Relaxed crystal structures

CsMn2SbBr2 (P63/mmc), relaxed in r2SCAN:
{"group": "P6_3/mmc", "cell": {"a": 4.522, "c": 23.305}, "sites": [["Cs", "2c", "1/3", "2/3", 0.25], ["Mn", "4f", "1/3", "2/3", 0.5425], ["Sb", "2a", 0, 0, 0], ["Br", "4f", "1/3", "2/3", 0.6494]]}

CsMn2SbBr2 (P-4m2), relaxed in r2SCAN:
{"group": "P-4m2", "cell": {"a": 4.481, "c": 10.07}, "sites": [["Sb", "1a", 0, 0, 0], ["Mn", "2g", 0, 0.5, 0.1403], ["Br", "2f", 0.5, 0.5, 0.3016], ["Cs", "1d", 0, 0, 0.5]]}

CsMn2SbBr2 (Cmcm), relaxed in r2SCAN:
{"group": "Cmcm", "cell": {"a": 10.154, "b": 13.485, "c": 6.115}, "sites": [["Cs", "4c", 0.5, 0.1807, 0.25], ["Mn", "8e", 0.3598, 0.5, 0], ["Sb", "4c", 0.5, 0.6291, 0.25], ["Br", "8g", 0.1973, 0.4053, 0.25]]}

CsMn2SbBr2 (Pnma), relaxed in r2SCAN:
{"group": "Pnma", "cell": {"a": 14.064, "b": 6.063, "c": 9.948}, "sites": [["Cs", "4c", 0.1844, 0.25, 0.4777], ["Mn", "8d", 0.4867, -0.001, 0.3581], ["Sb", "4c", 0.6238, 0.25, 0.4758], ["Br", "4c", 0.3787, 0.25, 0.2148], ["Br", "4c", 0.443, 0.25, 0.8291]]}

CsMn2SbBr2 (Cmm2), relaxed in r2SCAN:
{"group": "Cmm2", "cell": {"a": 8.434, "b": 8.524, "c": 61.497}, "sites": [["Mn", "4e", 0, 0.25, 0], ["Sb", "4d", 0.2497, 0, 0.0028], ["Mn", "2a", 0, 0, 0.032], ["Mn", "2b", 0, 0.5, 0.032], ["Mn", "4c", 0.25, 0.25, 0.0318], ["Sb", "4e", 0, 0.2501, 0.0615], ["Mn", "4d", 0.2501, 0, 0.0623], ["Sb", "4d", 0.2497, 0, 0.1073], ["Mn", "4e", 0, 0.2501, 0.1068], ["Sb", "4e", 0, 0.2509, 0.1507], ["Mn", "4d", 0.25, 0, 0.1525], ["Mn", "4e", 0, 0.2483, 0.1949], ["Sb", "4d", 0.2497, 0, 0.1987], ["Mn", "2a", 0, 0, 0.2296], ["Mn", "2b", 0, 0.5, 0.2284], ["Mn", "4c", 0.25, 0.25, 0.2275], ["Sb", "4e", 0, 0.2596, 0.2554], ["Mn", "2a", 0, 0, 0.2807], ["Br", "4d", 0.2368, 0, 0.3055], ["Cs", "4e", 0, 0.2501, 0.3399], ["Br", "4d", 0.2616, 0, 0.3742], ["Mn", "2b", 0, 0.5, 0.3985], ["Br", "4e", 0, 0.2633, 0.4226], ["Cs", "4d", 0.2502, 0, 0.4572], ["Br", "4e", 0, 0.2365, 0.4915], ["Mn", "2a", 0, 0, 0.5158], ["Br", "4d", 0.2385, 0, 0.54], ["Cs", "4e", 0, 0.2498, 0.5744], ["Br", "4d", 0.2616, 0, 0.6087], ["Mn", "2b", 0, 0.5, 0.6331], ["Br", "4e", 0, 0.2633, 0.6572], ["Cs", "4d", 0.2502, 0, 0.6917], ["Br", "4e", 0, 0.2365, 0.7261], ["Mn", "2a", 0, 0, 0.7503], ["Br", "4d", 0.2385, 0, 0.7746], ["Cs", "4e", 0, 0.2498, 0.809], ["Br", "4d", 0.2616, 0, 0.8433], ["Mn", "2b", 0, 0.5, 0.8676], ["Br", "4e", 0, 0.2648, 0.892], ["Cs", "4d", 0.2432, 0, 0.9262], ["Br", "4e", 0, 0.2538, 0.959]]}

Mn3Sb2 (P-4m2), relaxed in r2SCAN:
{"group": "P-4m2", "cell": {"a": 4.441, "c": 6.5}, "sites": [["Mn", "1a", 0, 0, 0], ["Mn", "1b", 0.5, 0.5, 0], ["Mn", "1d", 0, 0, 0.5], ["Sb", "2g", 0, 0.5, 0.2495]]}

CsMn2SbBr2 (P222), relaxed in r2SCAN:
{"group": "P222", "cell": {"a": 6.348, "b": 6.383, "c": 60.334}, "sites": [["Mn", "1b", 0.5, 0, 0], ["Mn", "1c", 0, 0.5, 0], ["Mn", "1e", 0.5, 0.5, 0], ["Sb", "4u", 0.2513, 0.2496, 0.0262], ["Mn", "2q", 0, 0, 0.0522], ["Mn", "2s", 0, 0.5, 0.052], ["Mn", "2t", 0.5, 0.5, 0.0523], ["Sb", "4u", 0.2482, 0.7498, 0.0784], ["Mn", "2q", 0, 0, 0.1066], ["Mn", "2r", 0.5, 0, 0.1064], ["Mn", "2s", 0, 0.5, 0.1064], ["Mn", "2t", 0.5, 0.5, 0.1064], ["Sb", "4u", 0.2484, 0.2526, 0.1319], ["Mn", "2r", 0.5, 0, 0.1573], ["Br", "4u", 0.7254, 0.2236, 0.1819], ["Cs", "4u", 0.25, 0.2503, 0.2151], ["Br", "4u", 0.228, 0.727, 0.2481], ["Mn", "2s", 0, 0.5, 0.272], ["Br", "4u", 0.2279, 0.273, 0.2959], ["Cs", "4u", 0.2501, 0.7501, 0.329], ["Br", "4u", 0.2721, 0.2269, 0.3621], ["Mn", "2r", 0.5, 0, 0.386], ["Br", "4u", 0.7279, 0.2269, 0.4099], ["Cs", "4u", 0.25, 0.25, 0.443], ["Br", "4u", 0.2279, 0.7269, 0.4761], ["Mn", "1g", 0, 0.5, 0.5]]}

Mn3Sb2 (P42/mcm), relaxed in r2SCAN:
{"group": "P4_2/mcm", "cell": {"a": 6.295, "c": 6.315}, "sites": [["Mn", "2b", 0, 0, 0.25], ["Mn", "4e", 0, 0.5, 0.25], ["Sb", "4i", 0.2567, 0.2567, 0]]}

CsMn2SbBr2 (Cm), relaxed in r2SCAN:
{"group": "Cm", "cell": {"a": 8.569, "b": 8.611, "c": 62.156, "beta": 90.05}, "sites": [["Mn", "2a", 0, 0, 0], ["Sb", "2a", 0.2556, 0, 0.026], ["Sb", "2a", 0.7394, 0, 0.0245], ["Mn", "2a", -0.0064, 0, 0.0515], ["Mn", "2a", 0.5024, 0, 0.0524], ["Mn", "4b", 0.2456, 0.257, 0.0517], ["Sb", "4b", -0.0053, 0.2488, 0.0798], ["Mn", "2a", 0.2465, 0, 0.0823], ["Sb", "2a", 0.2448, 0, 0.1271], ["Sb", "2a", 0.7451, 0, 0.1243], ["Mn", "4b", -0.005, 0.2504, 0.1243], ["Mn", "2a", -0.0111, 0, 0.1556], ["Mn", "2a", 0.5016, 0, 0.1556], ["Mn", "4b", 0.2453, 0.256, 0.1555], ["Sb", "4b", -0.0046, 0.2501, 0.1856], ["Mn", "2a", 0.2458, 0, 0.1864], ["Mn", "2a", 0.7451, 0, 0.1867], ["Sb", "2a", 0.2444, 0, 0.2301], ["Sb", "2a", 0.7473, 0, 0.2302], ["Mn", "2a", -0.0036, 0, 0.258], ["Mn", "2a", 0.4958, 0, 0.2572], ["Mn", "4b", 0.2461, 0.2497, 0.2569], ["Sb", "4b", -0.0037, 0.2565, 0.2845], ["Mn", "2a", -0.0024, 0, 0.31], ["Br", "2a", 0.2317, 0, 0.3344], ["Br", "2a", 0.7639, 0, 0.3344], ["Cs", "4b", -0.002, 0.2506, 0.3678], ["Br", "2a", 0.2621, 0, 0.4015], ["Br", "2a", 0.7342, 0, 0.4015], ["Mn", "2a", 0.4982, 0, 0.4253], ["Br", "4b", -0.0016, 0.2651, 0.4491], ["Cs", "2a", 0.2482, 0, 0.4826], ["Cs", "2a", 0.7489, 0, 0.4826], ["Br", "4b", -0.0013, 0.2351, 0.5164], ["Mn", "2a", -0.0012, 0, 0.5401], ["Br", "2a", 0.2346, 0, 0.564], ["Br", "2a", 0.7632, 0, 0.564], ["Cs", "4b", -0.0009, 0.2503, 0.5975], ["Br", "2a", 0.2633, 0, 0.6312], ["Br", "2a", 0.7352, 0, 0.6312], ["Mn", "2a", 0.4994, 0, 0.655], ["Br", "4b", -0.0004, 0.2651, 0.6788], ["Cs", "2a", 0.2494, 0, 0.7123], ["Cs", "2a", 0.7501, 0, 0.7123], ["Br", "4b", 0, 0.2351, 0.7461], ["Mn", "2a", 0.0002, 0, 0.7698], ["Br", "2a", 0.2362, 0, 0.7937], ["Br", "2a", 0.7647, 0, 0.7937], ["Cs", "4b", 0.0007, 0.2503, 0.8271], ["Br", "2a", 0.2651, 0, 0.8609], ["Br", "2a", 0.737, 0, 0.8608], ["Mn", "2a", 0.5013, 0, 0.8846], ["Br", "4b", 0.0016, 0.265, 0.9085], ["Cs", "2a", 0.2517, 0, 0.9419], ["Cs", "2a", 0.7518, 0, 0.942], ["Br", "4b", 0.0025, 0.233, 0.9757]]}

CsMn2SbBr2 (P-42m), relaxed in r2SCAN:
{"group": "P-42m", "cell": {"a": 6.342, "c": 60.466}, "sites": [["Mn", "1a", 0, 0, 0], ["Mn", "2e", 0.5, 0, 0], ["Sb", "4n", 0.2562, 0.2562, 0.0259], ["Mn", "2g", 0, 0, 0.0514], ["Mn", "4m", 0, 0.5, 0.052], ["Sb", "4n", 0.2495, 0.2495, -0.0783], ["Mn", "2g", 0, 0, 0.1062], ["Mn", "2h", 0.5, 0.5, 0.1063], ["Mn", "4m", 0, 0.5, 0.1066], ["Sb", "4n", 0.2472, 0.2472, 0.1319], ["Mn", "2h", 0.5, 0.5, 0.1572], ["Br", "4n", 0.2748, 0.2748, -0.1819], ["Cs", "4n", 0.2498, 0.2498, 0.215], ["Br", "4n", 0.2282, 0.2282, -0.2482], ["Mn", "2g", 0, 0, 0.272], ["Br", "4n", 0.2281, 0.2281, 0.2959], ["Cs", "4n", 0.25, 0.25, -0.329], ["Br", "4n", 0.2718, 0.2718, 0.3622], ["Mn", "2h", 0.5, 0.5, 0.386], ["Br", "4n", 0.2719, 0.2719, -0.4099], ["Cs", "4n", 0.25, 0.25, 0.443], ["Br", "4n", 0.2282, 0.2282, -0.4762], ["Mn", "1c", 0, 0, 0.5]]}

Cs2MnBr4 (P42/nnm), relaxed in r2SCAN:
{"group": "P4_2/nnm", "origin": 1, "cell": {"a": 6.429, "c": 13.677}, "sites": [["Mn", "2a", 0, 0, 0], ["Br", "8m", 0.2255, 0.2255, 0.1051], ["Cs", "4f", 0.75, 0.75, 0.75]]}

CsMn2SbBr2 (P222), relaxed in r2SCAN:
{"group": "P222", "cell": {"a": 6.374, "b": 6.415, "c": 56.697}, "sites": [["Mn", "1a", 0, 0, 0], ["Mn", "1b", 0.5, 0, 0], ["Mn", "1c", 0, 0.5, 0], ["Sb", "4u", 0.2554, 0.2552, 0.0274], ["Mn", "2q", 0, 0, 0.0542], ["Mn", "2r", 0.5, 0, 0.0551], ["Mn", "2s", 0, 0.5, 0.0551], ["Sb", "4u", 0.2456, 0.7549, 0.0832], ["Mn", "2q", 0, 0, 0.1137], ["Mn", "2r", 0.5, 0, 0.1138], ["Mn", "2s", 0, 0.5, 0.1135], ["Mn", "2t", 0.5, 0.5, 0.1112], ["Sb", "4u", 0.2528, 0.2539, 0.1399], ["Mn", "2t", 0.5, 0.5, 0.1686], ["Br", "4u", 0.2807, 0.7308, 0.1944], ["Cs", "4u", 0.2378, 0.2652, 0.2295], ["Br", "4u", 0.2516, 0.814, 0.264], ["Mn", "2q", 0, 0, 0.2976], ["Mn", "2r", 0.5, 0, 0.2976], ["Br", "4u", 0.2495, 0.3125, 0.2975], ["Br", "4u", 0.2502, 0.8169, 0.3311], ["Cs", "4u", 0.2502, 0.2765, 0.3651], ["Br", "4u", 0.2508, 0.7522, 0.4025], ["Cs", "4u", 0.2397, 0.2389, 0.4401], ["Br", "4u", 0.2737, 0.7251, 0.4745], ["Mn", "1h", 0.5, 0.5, 0.5]]}

CsMn2SbBr2 (P-42m), relaxed in r2SCAN+rVV10:
{"group": "P-42m", "cell": {"a": 6.239, "c": 59.404}, "sites": [["Mn", "1a", 0, 0, 0], ["Mn", "2e", 0.5, 0, 0], ["Sb", "4n", 0.2606, 0.2606, 0.0264], ["Mn", "2g", 0, 0, 0.0523], ["Mn", "4m", 0, 0.5, 0.0528], ["Sb", "4n", 0.2537, 0.2537, -0.0794], ["Mn", "2g", 0, 0, 0.1072], ["Mn", "2h", 0.5, 0.5, 0.1089], ["Mn", "4m", 0, 0.5, 0.1081], ["Sb", "4n", 0.2418, 0.2418, 0.1346], ["Mn", "2h", 0.5, 0.5, 0.1594], ["Br", "4n", 0.268, 0.268, -0.1836], ["Cs", "4n", 0.2496, 0.2496, 0.2168], ["Br", "4n", 0.2356, 0.2356, -0.2502], ["Mn", "2g", 0, 0, 0.2734], ["Br", "4n", 0.2354, 0.2354, 0.2967], ["Cs", "4n", 0.25, 0.25, -0.33], ["Br", "4n", 0.2647, 0.2647, 0.3634], ["Mn", "2h", 0.5, 0.5, 0.3867], ["Br", "4n", 0.2647, 0.2647, -0.41], ["Cs", "4n", 0.25, 0.25, 0.4433], ["Br", "4n", 0.2353, 0.2353, -0.4767], ["Mn", "1c", 0, 0, 0.5]]}

CsMn2SbBr2 (P222), relaxed in r2SCAN+rVV10:
{"group": "P222", "cell": {"a": 6.301, "b": 6.328, "c": 55.568}, "sites": [["Mn", "1a", 0, 0, 0], ["Mn", "1b", 0.5, 0, 0], ["Mn", "1c", 0, 0.5, 0], ["Sb", "4u", 0.2588, 0.2588, 0.0279], ["Mn", "2q", 0, 0, 0.0552], ["Mn", "2r", 0.5, 0, 0.0558], ["Mn", "2s", 0, 0.5, 0.0559], ["Sb", "4u", 0.2523, 0.7486, 0.0839], ["Mn", "2q", 0, 0, 0.1136], ["Mn", "2r", 0.5, 0, 0.1146], ["Mn", "2s", 0, 0.5, 0.1142], ["Mn", "2t", 0.5, 0.5, 0.1147], ["Sb", "4u", 0.2429, 0.2451, 0.1421], ["Mn", "2t", 0.5, 0.5, 0.1685], ["Br", "4u", 0.277, 0.7378, 0.194], ["Cs", "4u", 0.2372, 0.267, 0.2292], ["Br", "4u", 0.2521, 0.8109, 0.2637], ["Mn", "2q", 0, 0, 0.2979], ["Mn", "2r", 0.5, 0, 0.2977], ["Br", "4u", 0.2493, 0.3173, 0.2977], ["Br", "4u", 0.2504, 0.8138, 0.3319], ["Cs", "4u", 0.2499, 0.2784, 0.3657], ["Br", "4u", 0.2517, 0.7539, 0.4032], ["Cs", "4u", 0.2399, 0.2397, 0.4408], ["Br", "4u", 0.2673, 0.7322, 0.4753], ["Mn", "1h", 0.5, 0.5, 0.5]]}

CsMn2SbBr2 (P-1), relaxed in r2SCAN:
{"group": "P-1", "cell": {"a": 8.5, "b": 8.37, "c": 25.153, "alpha": 84.67, "beta": 82.71, "gamma": 106.98}, "sites": [["Cs", "2i", 0.0933, 0.1461, 0.4129], ["Cs", "2i", 0.2632, 0.5315, 0.5781], ["Cs", "2i", 0.3638, 0.5486, 0.7615], ["Cs", "2i", 0.2988, 0.8128, 0.2502], ["Mn", "2i", 0.0428, 0.8735, 0.7458], ["Mn", "2i", 0.092, 0.4466, 0.9602], ["Mn", "2i", 0.1266, 0.1248, -0.001], ["Mn", "2i", 0.1968, 0.8394, 0.958], ["Mn", "2i", 0.3006, 0.6625, 0.0387], ["Mn", "2i", 0.3762, 0.3744, 1.0001], ["Mn", "2i", 0.4076, 0.0547, 0.0404], ["Mn", "2i", 0.4246, 0.8137, 0.4139], ["Sb", "2i", 0.0864, 0.8449, 0.0734], ["Sb", "2i", 0.0932, 0.3431, 0.0726], ["Sb", "2i", 0.4143, 0.1597, 0.9263], ["Sb", "2i", 0.412, 0.6536, 0.9264], ["Br", "2i", -0.0848, 0.8609, 0.3165], ["Br", "2i", 0.0285, 0.6165, 0.6987], ["Br", "2i", 0.1305, 0.7382, 0.4646], ["Br", "2i", 0.2675, 0.9226, 0.8023], ["Br", "2i", 0.2462, 0.2059, 0.202], ["Br", "2i", 0.3732, 0.1856, 0.522], ["Br", "2i", 0.5884, 0.4282, 0.6407], ["Br", "2i", 0.4812, 0.084, 0.353]]}

CsMn2SbBr2 (P-1), relaxed in r2SCAN+rVV10:
{"group": "P-1", "cell": {"a": 8.428, "b": 8.234, "c": 24.138, "alpha": 83.85, "beta": 82.48, "gamma": 106.96}, "sites": [["Cs", "2i", 0.0976, 0.1583, 0.4121], ["Cs", "2i", 0.2704, 0.5327, 0.5765], ["Cs", "2i", 0.3374, 0.4958, 0.7707], ["Cs", "2i", 0.298, 0.824, 0.2428], ["Mn", "2i", 0.0404, 0.8562, 0.7465], ["Mn", "2i", 0.0936, 0.4492, 0.9588], ["Mn", "2i", 0.1267, 0.1247, -0.0015], ["Mn", "2i", 0.1967, 0.8426, 0.9558], ["Mn", "2i", 0.299, 0.6629, 0.0395], ["Mn", "2i", 0.3764, 0.3743, 0], ["Mn", "2i", 0.4052, 0.0517, 0.0414], ["Mn", "2i", 0.4302, 0.8276, 0.4098], ["Sb", "2i", 0.0816, 0.8416, 0.0784], ["Sb", "2i", 0.0936, 0.3396, 0.0759], ["Sb", "2i", 0.4179, 0.1666, 0.9219], ["Sb", "2i", 0.4161, 0.6581, 0.9229], ["Br", "2i", -0.0851, 0.8667, 0.3155], ["Br", "2i", 0.0286, 0.5953, 0.6999], ["Br", "2i", 0.1294, 0.7384, 0.4608], ["Br", "2i", 0.2651, 0.9118, 0.8053], ["Br", "2i", 0.2593, 0.237, 0.2045], ["Br", "2i", 0.3666, 0.1706, 0.5233], ["Br", "2i", 0.5817, 0.4179, 0.6458], ["Br", "2i", 0.4874, 0.1042, 0.3468]]}
